Relaxed point defects in IrTe2 (P-3m1)

Each is one defect in a periodic cell, named by the atoms that it adds and removes. Nearby atoms may have rearranged, and its site needn't be the most stable one. Unless it was free, the lattice is the bulk crystal's, which may come from another functional.

One Te vacancy (Ir18Te35), relaxed in r2SCAN+rVV10:
53
Lattice="11.8271 0 0 -5.9135 10.2425 0 23.6541 13.6567 10.8531" pbc="T T T"
Ir 0 6.838 0.02
Ir -1.963 10.238 0.02
Ir 1.963 10.238 0.02
Te 3.923 2.277 1.371
Te 7.904 2.277 1.371
Te 1.963 5.673 1.371
Te 5.914 5.69 1.39
Te 9.864 5.673 1.371
Te 0 9.104 1.398
Te 3.953 9.12 1.371
Te 7.874 9.12 1.371
Te 7.885 11.38 4.03
Te 15.769 11.38 4.03
Te 5.914 14.795 4.03
Te 9.857 7.967 4.07
Te 13.797 7.967 4.07
Te 17.741 7.965 4.054
Te 11.827 11.379 4.07
Te 9.858 14.796 4.054
Te 13.797 14.796 4.054
Ir 17.741 10.249 5.401
Ir 9.834 10.255 5.418
Ir 13.82 10.255 5.418
Ir 7.879 13.654 5.401
Ir 11.827 13.657 5.432
Ir 15.775 13.654 5.401
Ir 5.914 17.046 5.418
Ir 9.856 17.071 5.432
Ir 13.798 17.071 5.432
Te 15.785 9.106 6.787
Te 19.696 9.106 6.787
Te 23.654 9.104 6.777
Te 13.808 12.531 6.787
Te 17.741 12.519 6.78
Te 21.674 12.531 6.787
Te 11.827 15.933 6.811
Te 15.763 15.918 6.787
Te 19.718 15.918 6.787
Te 21.703 14.806 9.54
Te 25.606 14.806 9.54
Te 29.568 14.792 9.496
Te 19.704 18.214 9.503
Te 23.654 18.186 9.54
Te 27.605 18.214 9.503
Te 17.741 21.614 9.503
Te 21.685 21.625 9.496
Te 25.623 21.625 9.496
Ir 21.626 17.104 10.81
Ir 25.682 17.104 10.81
Ir 29.568 17.083 10.841
Ir 19.702 20.479 10.841
Ir 27.607 20.479 10.841
Ir 17.741 23.834 10.81

One Ir vacancy (Ir17Te36), relaxed in r2SCAN+rVV10:
53
Lattice="11.8271 0 0 -5.9135 10.2425 0 23.6541 13.6567 10.8531" pbc="T T T"
Ir 3.888 0 0
Ir 7.939 0 0
Ir -1.944 3.367 0
Ir 1.944 3.367 0
Ir 5.914 3.414 0.05
Ir -3.969 6.875 0
Ir 3.969 6.875 0
Te 1.974 5.689 1.324
Te 9.853 5.689 1.324
Te 0 9.108 1.324
Te 3.934 2.271 1.392
Te 7.893 2.271 1.392
Te 5.914 5.7 1.392
Te 11.827 2.414 1.459
Te 3.823 9.036 1.459
Te 8.004 9.036 1.459
Te 9.844 7.973 4.024
Te 13.81 7.973 4.024
Te 5.914 14.781 4.024
Te 17.741 7.957 4.084
Te 7.893 11.385 4.084
Te 11.827 11.389 4.058
Te 15.761 11.385 4.084
Te 9.863 14.791 4.058
Te 13.791 14.791 4.058
Ir 11.827 6.828 5.427
Ir 15.752 6.828 5.427
Ir 19.729 6.828 5.427
Ir 9.864 10.228 5.427
Ir 13.79 10.228 5.427
Ir 17.741 10.243 5.441
Ir 7.876 13.671 5.427
Ir 11.827 13.657 5.412
Ir 15.778 13.671 5.427
Te 15.776 9.108 6.795
Te 19.705 9.108 6.795
Te 23.654 9.118 6.829
Te 13.807 12.514 6.769
Te 17.741 12.511 6.795
Te 21.674 12.514 6.769
Te 11.827 15.943 6.769
Te 15.758 15.926 6.829
Te 19.723 15.926 6.829
Te 21.564 14.863 9.394
Te 25.744 14.863 9.394
Te 17.741 21.486 9.394
Te 29.568 14.791 9.529
Te 19.715 18.211 9.529
Te 23.654 18.2 9.461
Te 27.593 18.211 9.529
Te 21.675 21.628 9.461
Te 25.633 21.628 9.461
Ir 23.654 20.485 10.804
